Relaxed structures from a DFT study of Cu at the Σ17 (530)[001] symmetric tilt grain boundary in bcc Mo

They can include metastable forms and reference structures, such as a clean host or a free molecule. Learned potentials proposed many of the starting structures, and made any amorphous part.

A slab (1 Cu and 143 Mo atoms), relaxed in r2SCAN with the first 24 atoms held:
144
Lattice="9.4523 0 0 4.7262 9.186 0 0 0 38.2" pbc="T T F"
Mo 6.023 6.921 17.161
Mo 9.173 6.921 17.161
Mo 12.324 6.921 17.161
Mo 4.504 4.785 17.497
Mo 7.655 4.785 17.497
Mo 10.805 4.785 17.497
Mo 2.467 2.535 18.453
Mo 5.617 2.535 18.453
Mo 8.768 2.535 18.453
Mo 0.922 0.34 18.576
Mo 4.073 0.34 18.576
Mo 7.224 0.34 18.576
Mo 3.309 4.919 19.626
Mo 6.46 4.919 19.626
Mo 9.611 4.919 19.626
Mo 4.865 7.111 19.786
Mo 8.016 7.111 19.786
Mo 11.166 7.111 19.786
Mo 2.136 0.156 20.697
Mo 5.287 0.156 20.697
Mo 8.438 0.156 20.697
Mo 3.657 2.296 21.05
Mo 6.808 2.296 21.05
Mo 9.958 2.296 21.05
Mo 4.354 4.058 6.492
Mo 7.504 4.057 6.492
Mo 10.655 4.057 6.492
Mo 2.773 2.1 6.912
Mo 5.924 2.1 6.912
Mo 9.075 2.1 6.912
Mo 5.922 9.107 7.471
Mo 9.073 9.107 7.471
Mo 12.224 9.107 7.471
Mo 4.345 6.978 7.934
Mo 7.496 6.978 7.934
Mo 10.646 6.978 7.934
Mo 2.772 4.778 8.415
Mo 5.923 4.778 8.415
Mo 9.074 4.777 8.415
Mo 4.348 2.585 9.036
Mo 7.499 2.585 9.036
Mo 10.65 2.585 9.036
Mo 2.77 0.432 9.539
Mo 5.92 0.432 9.54
Mo 9.071 0.432 9.54
Mo 5.922 7.447 10.055
Mo 9.073 7.447 10.055
Mo 12.224 7.447 10.055
Mo 4.35 5.301 10.603
Mo 7.501 5.301 10.603
Mo 10.652 5.301 10.603
Mo 2.771 3.144 11.171
Mo 5.921 3.144 11.171
Mo 9.072 3.144 11.171
Mo 1.195 0.974 11.714
Mo 4.346 0.974 11.714
Mo 7.496 0.974 11.714
Mo 4.346 8.009 12.229
Mo 7.497 8.009 12.229
Mo 10.647 8.009 12.229
Mo 5.926 5.856 12.777
Mo 9.076 5.856 12.777
Mo 12.227 5.856 12.777
Mo 4.348 3.685 13.319
Mo 7.499 3.685 13.319
Mo 10.65 3.685 13.319
Mo 2.765 1.529 13.872
Mo 5.916 1.529 13.871
Mo 9.067 1.529 13.872
Mo 5.919 8.548 14.403
Mo 9.07 8.548 14.402
Mo 12.22 8.548 14.402
Mo 4.373 6.406 14.927
Mo 7.523 6.406 14.927
Mo 10.674 6.406 14.927
Mo 2.801 4.208 15.453
Mo 5.952 4.208 15.452
Mo 9.103 4.208 15.453
Mo 1.131 2.083 16.062
Mo 4.282 2.083 16.062
Mo 7.433 2.083 16.062
Mo 7.426 9.074 16.515
Mo 10.576 9.075 16.515
Mo 13.727 9.074 16.515
Mo 5.073 4.441 21.679
Mo 8.224 4.441 21.679
Mo 11.374 4.441 21.679
Mo 9.806 6.641 22.145
Mo 3.503 6.64 22.151
Mo 6.655 6.64 22.151
Mo 5.164 8.763 22.742
Mo 8.315 8.766 22.747
Mo 11.467 8.768 22.747
Mo 2.012 1.773 23.276
Mo 5.164 1.774 23.278
Mo 8.317 1.774 23.278
Mo 3.562 3.916 23.8
Mo 6.714 3.916 23.8
Mo 9.864 3.922 23.799
Mo 5.134 6.083 24.33
Mo 8.286 6.082 24.33
Mo 11.435 6.084 24.331
Mo 6.717 8.242 24.889
Mo 9.868 8.236 24.882
Mo 13.018 8.241 24.888
Mo 3.571 1.222 25.433
Mo 6.718 1.223 25.431
Mo 9.871 1.228 25.42
Mo 1.99 3.377 25.967
Mo 5.139 3.379 25.971
Mo 8.29 3.378 25.971
Mo 3.567 5.527 26.486
Mo 6.715 5.527 26.485
Mo 9.866 5.535 26.505
Mo 5.139 7.699 27.038
Mo 8.295 7.695 27.036
Mo 11.439 7.699 27.041
Mo 1.987 0.671 27.595
Mo 5.145 0.665 27.585
Mo 8.301 0.668 27.593
Mo 9.868 2.817 28.145
Mo 3.57 2.822 28.151
Mo 6.71 2.821 28.151
Mo 5.138 4.979 28.666
Mo 8.29 4.987 28.656
Mo 11.44 4.986 28.653
Mo 6.717 7.131 29.173
Mo 13.022 7.133 29.173
Mo 9.868 7.171 29.216
Mo 3.544 0.162 29.748
Mo 0.416 0.141 29.818
Mo 6.742 0.166 29.756
Mo 5.141 2.275 30.266
Mo 1.979 2.384 30.262
Mo 8.311 2.374 30.259
Mo 3.578 4.477 30.749
Mo 6.706 4.479 30.748
Mo 9.863 4.465 30.751
Mo 8.264 6.595 31.241
Mo 11.477 6.598 31.232
Mo 5.145 6.66 31.265
Mo 6.782 8.635 31.692
Mo 12.96 8.648 31.692
Cu 9.866 8.694 31.676

A slab (1 Cu and 144 Mo atoms), relaxed in r2SCAN with the first 24 atoms held:
145
Lattice="9.4523 0 0 4.7262 9.186 0 0 0 38.2" pbc="T T F"
Mo 6.023 6.921 17.161
Mo 9.173 6.921 17.161
Mo 12.324 6.921 17.161
Mo 4.504 4.785 17.497
Mo 7.655 4.785 17.497
Mo 10.805 4.785 17.497
Mo 2.467 2.535 18.453
Mo 5.617 2.535 18.453
Mo 8.768 2.535 18.453
Mo 0.922 0.34 18.576
Mo 4.073 0.34 18.576
Mo 7.224 0.34 18.576
Mo 3.309 4.919 19.626
Mo 6.46 4.919 19.626
Mo 9.611 4.919 19.626
Mo 4.865 7.111 19.786
Mo 8.016 7.111 19.786
Mo 11.166 7.111 19.786
Mo 2.136 0.156 20.697
Mo 5.287 0.156 20.697
Mo 8.438 0.156 20.697
Mo 3.657 2.296 21.05
Mo 6.808 2.296 21.05
Mo 9.958 2.296 21.05
Mo 4.354 4.057 6.493
Mo 7.505 4.056 6.493
Mo 10.655 4.056 6.492
Mo 2.773 2.099 6.913
Mo 5.924 2.099 6.913
Mo 9.075 2.099 6.912
Mo 5.922 9.106 7.471
Mo 9.073 9.106 7.471
Mo 12.224 9.106 7.471
Mo 4.345 6.977 7.935
Mo 7.496 6.977 7.935
Mo 10.647 6.977 7.935
Mo 2.772 4.777 8.416
Mo 5.923 4.777 8.416
Mo 9.074 4.776 8.416
Mo 4.349 2.584 9.037
Mo 7.499 2.584 9.037
Mo 10.65 2.584 9.037
Mo 2.77 0.431 9.54
Mo 5.921 0.431 9.54
Mo 9.071 0.431 9.54
Mo 5.922 7.446 10.055
Mo 9.073 7.446 10.055
Mo 12.224 7.446 10.055
Mo 4.35 5.3 10.603
Mo 7.501 5.3 10.603
Mo 10.652 5.3 10.603
Mo 2.771 3.143 11.171
Mo 5.922 3.143 11.171
Mo 9.072 3.143 11.171
Mo 1.195 0.973 11.714
Mo 4.346 0.973 11.714
Mo 7.497 0.973 11.714
Mo 4.346 8.009 12.23
Mo 7.497 8.008 12.23
Mo 10.648 8.008 12.229
Mo 5.926 5.856 12.777
Mo 9.076 5.856 12.777
Mo 12.227 5.856 12.777
Mo 4.348 3.684 13.319
Mo 7.499 3.684 13.319
Mo 10.65 3.684 13.319
Mo 2.765 1.528 13.872
Mo 5.916 1.528 13.872
Mo 9.067 1.529 13.872
Mo 5.919 8.548 14.402
Mo 9.069 8.548 14.402
Mo 12.22 8.548 14.403
Mo 4.372 6.405 14.927
Mo 7.523 6.405 14.927
Mo 10.674 6.405 14.927
Mo 2.802 4.208 15.453
Mo 5.952 4.208 15.452
Mo 9.103 4.208 15.453
Mo 1.131 2.083 16.062
Mo 4.282 2.083 16.062
Mo 7.432 2.083 16.062
Mo 7.426 9.075 16.515
Mo 10.577 9.074 16.515
Mo 13.727 9.074 16.515
Mo 5.073 4.442 21.68
Mo 8.224 4.443 21.681
Mo 11.375 4.443 21.681
Mo 3.503 6.641 22.148
Mo 6.653 6.641 22.147
Mo 9.804 6.641 22.147
Mo 5.165 8.768 22.747
Mo 8.316 8.766 22.745
Mo 11.466 8.766 22.746
Mo 2.011 1.776 23.276
Mo 5.162 1.776 23.277
Mo 8.313 1.775 23.277
Mo 3.561 3.921 23.799
Mo 6.712 3.921 23.799
Mo 9.862 3.92 23.799
Mo 5.133 6.086 24.329
Mo 8.284 6.085 24.331
Mo 11.435 6.085 24.332
Mo 6.715 8.242 24.886
Mo 9.866 8.24 24.884
Mo 13.017 8.242 24.887
Mo 3.566 1.226 25.422
Mo 6.718 1.226 25.423
Mo 9.868 1.228 25.429
Mo 1.986 3.381 25.973
Mo 5.139 3.385 25.973
Mo 8.29 3.382 25.973
Mo 3.561 5.536 26.492
Mo 6.713 5.536 26.492
Mo 9.863 5.528 26.49
Mo 5.137 7.702 27.036
Mo 8.287 7.701 27.035
Mo 11.44 7.7 27.035
Mo 1.993 0.674 27.602
Mo 5.141 0.669 27.592
Mo 8.289 0.674 27.6
Mo 3.571 2.823 28.131
Mo 6.706 2.823 28.132
Mo 9.864 2.823 28.157
Mo 5.135 5.001 28.671
Mo 8.287 4.989 28.667
Mo 11.438 4.987 28.667
Mo 9.867 7.127 29.167
Mo 13.014 7.15 29.177
Mo 6.718 7.151 29.178
Mo 0.413 0.137 29.773
Mo 3.567 0.146 29.791
Mo 6.709 0.144 29.789
Mo 5.137 2.349 30.246
Mo 2.051 2.359 30.268
Mo 8.225 2.357 30.267
Mo 3.569 4.486 30.739
Mo 6.709 4.487 30.737
Mo 9.862 4.44 30.783
Mo 8.308 6.629 31.288
Mo 11.426 6.629 31.286
Mo 5.143 6.697 31.307
Mo 6.733 8.644 31.737
Mo 9.868 8.585 31.722
Mo 13.001 8.647 31.733
Cu 9.868 1.615 32.07

A slab (1 Cu and 143 Mo atoms), relaxed in r2SCAN with the first 24 atoms held:
144
Lattice="9.4523 0 0 4.7262 9.186 0 0 0 38.2" pbc="T T F"
Mo 6.023 6.921 17.161
Mo 9.173 6.921 17.161
Mo 12.324 6.921 17.161
Mo 4.504 4.785 17.497
Mo 7.655 4.785 17.497
Mo 10.805 4.785 17.497
Mo 2.467 2.535 18.453
Mo 5.617 2.535 18.453
Mo 8.768 2.535 18.453
Mo 0.922 0.34 18.576
Mo 4.073 0.34 18.576
Mo 7.224 0.34 18.576
Mo 3.309 4.919 19.626
Mo 6.46 4.919 19.626
Mo 9.611 4.919 19.626
Mo 4.865 7.111 19.786
Mo 8.016 7.111 19.786
Mo 11.166 7.111 19.786
Mo 2.136 0.156 20.697
Mo 5.287 0.156 20.697
Mo 8.438 0.156 20.697
Mo 3.657 2.296 21.05
Mo 6.808 2.296 21.05
Mo 9.958 2.296 21.05
Mo 4.354 4.058 6.492
Mo 7.505 4.057 6.492
Mo 10.656 4.058 6.492
Mo 2.773 2.1 6.912
Mo 5.924 2.1 6.912
Mo 9.075 2.101 6.912
Mo 5.922 9.107 7.471
Mo 9.073 9.107 7.471
Mo 12.224 9.107 7.471
Mo 4.345 6.978 7.934
Mo 7.496 6.978 7.934
Mo 10.647 6.978 7.934
Mo 2.772 4.778 8.416
Mo 5.923 4.778 8.416
Mo 9.074 4.778 8.416
Mo 4.348 2.586 9.036
Mo 7.499 2.586 9.036
Mo 10.65 2.586 9.036
Mo 2.77 0.433 9.54
Mo 5.921 0.432 9.54
Mo 9.071 0.433 9.54
Mo 5.922 7.447 10.055
Mo 9.073 7.447 10.055
Mo 12.224 7.447 10.055
Mo 4.35 5.301 10.603
Mo 7.501 5.301 10.603
Mo 10.652 5.301 10.603
Mo 2.771 3.144 11.171
Mo 5.922 3.144 11.171
Mo 9.072 3.144 11.171
Mo 1.195 0.974 11.714
Mo 4.346 0.974 11.714
Mo 7.497 0.974 11.714
Mo 4.346 8.009 12.229
Mo 7.497 8.009 12.229
Mo 10.648 8.009 12.229
Mo 5.926 5.857 12.777
Mo 9.077 5.857 12.777
Mo 12.227 5.856 12.777
Mo 4.348 3.685 13.319
Mo 7.499 3.685 13.319
Mo 10.65 3.685 13.319
Mo 2.765 1.529 13.871
Mo 5.916 1.529 13.871
Mo 9.067 1.53 13.872
Mo 5.919 8.549 14.403
Mo 9.07 8.549 14.402
Mo 12.22 8.548 14.402
Mo 4.373 6.406 14.927
Mo 7.524 6.406 14.928
Mo 10.674 6.406 14.927
Mo 2.802 4.208 15.452
Mo 5.953 4.208 15.453
Mo 9.104 4.209 15.452
Mo 1.131 2.083 16.062
Mo 4.282 2.083 16.062
Mo 7.432 2.083 16.062
Mo 7.426 9.075 16.515
Mo 10.576 9.075 16.515
Mo 13.727 9.075 16.515
Mo 5.073 4.44 21.676
Mo 8.224 4.443 21.682
Mo 11.375 4.444 21.682
Mo 3.503 6.641 22.148
Mo 6.651 6.64 22.147
Mo 9.803 6.64 22.149
Mo 5.163 8.772 22.748
Mo 8.313 8.765 22.747
Mo 11.465 8.766 22.748
Mo 2.011 1.775 23.278
Mo 5.162 1.774 23.274
Mo 8.312 1.774 23.278
Mo 3.56 3.921 23.801
Mo 6.71 3.919 23.801
Mo 9.862 3.916 23.798
Mo 5.133 6.086 24.323
Mo 8.283 6.084 24.337
Mo 11.432 6.083 24.336
Mo 6.715 8.236 24.882
Mo 9.865 8.242 24.885
Mo 13.016 8.238 24.884
Mo 3.567 1.228 25.424
Mo 6.716 1.228 25.425
Mo 9.867 1.231 25.441
Mo 1.982 3.38 25.975
Mo 5.138 3.382 25.974
Mo 8.292 3.38 25.974
Mo 3.564 5.532 26.488
Mo 6.707 5.532 26.488
Mo 9.863 5.525 26.482
Mo 5.137 7.695 27.034
Mo 8.289 7.705 27.033
Mo 11.439 7.705 27.032
Mo 1.991 0.671 27.584
Mo 5.14 0.668 27.601
Mo 8.29 0.671 27.584
Mo 3.556 2.814 28.146
Mo 6.718 2.814 28.145
Mo 9.864 2.849 28.187
Mo 8.27 4.995 28.641
Mo 11.455 4.998 28.642
Mo 5.136 4.989 28.683
Mo 9.865 7.106 29.173
Mo 6.714 7.156 29.167
Mo 13.017 7.157 29.168
Mo 0.413 0.149 29.786
Mo 3.567 0.159 29.77
Mo 6.706 0.161 29.769
Mo 2.029 2.298 30.229
Mo 8.246 2.29 30.238
Mo 5.135 2.377 30.258
Mo 3.526 4.474 30.711
Mo 6.748 4.468 30.709
Cu 9.861 4.489 30.684
Mo 5.139 6.66 31.295
Mo 8.279 6.722 31.294
Mo 11.449 6.726 31.298
Mo 6.703 8.581 31.747
Mo 9.865 8.625 31.713
Mo 13.032 8.587 31.742
